Relaxed crystal structures

YMn7O12 (Im-3), relaxed in r2SCAN:
{"group": "Im-3", "cell": {"a": 7.403}, "sites": [["Y", "2a", 0, 0, 0], ["Mn", "6b", 0, 0.5, 0.5], ["Mn", "8c", 0.25, 0.25, 0.25], ["O", "24g", 0, 0.1736, 0.3049]]}

AlVO4 (P-1), relaxed in r2SCAN:
{"group": "P-1", "cell": {"a": 6.523, "b": 7.744, "c": 9.12, "alpha": 96.21, "beta": 107.21, "gamma": 101.43}, "sites": [["Al", "2i", 0.0372, 0.1926, 0.4924], ["Al", "2i", 0.2509, 0.8003, 0.0918], ["Al", "2i", 0.4609, 0.383, 0.7101], ["V", "2i", 0.0029, 0.4963, 0.7552], ["V", "2i", 0.196, 0.1002, 0.8438], ["V", "2i", 0.4831, 0.1997, 0.3751], ["O", "2i", 0.0426, 0.2007, 0.9255], ["O", "2i", 0.0492, 0.0233, 0.6427], ["O", "2i", 0.0492, 0.349, 0.3522], ["O", "2i", 0.1553, 0.3684, 0.6741], ["O", "2i", 0.1594, 0.5976, 0.9319], ["O", "2i", 0.2486, 0.6353, 0.2365], ["O", "2i", 0.2529, 0.7972, 0.5326], ["O", "2i", 0.2577, 0.935, 0.9342], ["O", "2i", 0.3546, 0.2267, 0.5239], ["O", "2i", 0.3582, 0.0093, 0.246], ["O", "2i", 0.4562, 0.2427, 0.8612], ["O", "2i", 0.4778, 0.3818, 0.2852]]}

PdV2O6 (C2/c), relaxed in r2SCAN:
{"group": "C2/c", "cell": {"a": 10.116, "b": 8.434, "c": 5.916, "beta": 96.75}, "sites": [["Pd", "4e", 0, 0.0607, 0.25], ["V", "8f", 0.1991, 0.4038, 0.2287], ["O", "8f", 0.1351, 0.1081, 0.7385], ["O", "8f", 0.1426, 0.2191, 0.2374], ["O", "8f", 0.1453, 0.4905, 0.9598]]}

PdV2O6 (P-1), relaxed in r2SCAN:
{"group": "P-1", "cell": {"a": 4.909, "b": 3.603, "c": 6.585, "alpha": 96.15, "beta": 109.96, "gamma": 70.55}, "sites": [["Pd", "1a", 0, 0, 0], ["V", "2i", 0.3757, 0.8431, 0.6439], ["O", "2i", 0.0477, 0.9977, 0.7114], ["O", "2i", 0.6639, 0.767, 0.8741], ["O", "2i", 0.6103, 0.6824, 0.43]]}

Sr3V5O12 (Ia-3d), relaxed in r2SCAN:
{"group": "Ia-3d", "cell": {"a": 12.717}, "sites": [["Sr", "24c", 0.125, 0, 0.25], ["V", "16a", 0, 0, 0], ["V", "24d", 0.375, 0, 0.25], ["O", "96h", 0.0378, 0.045, 0.6507]]}
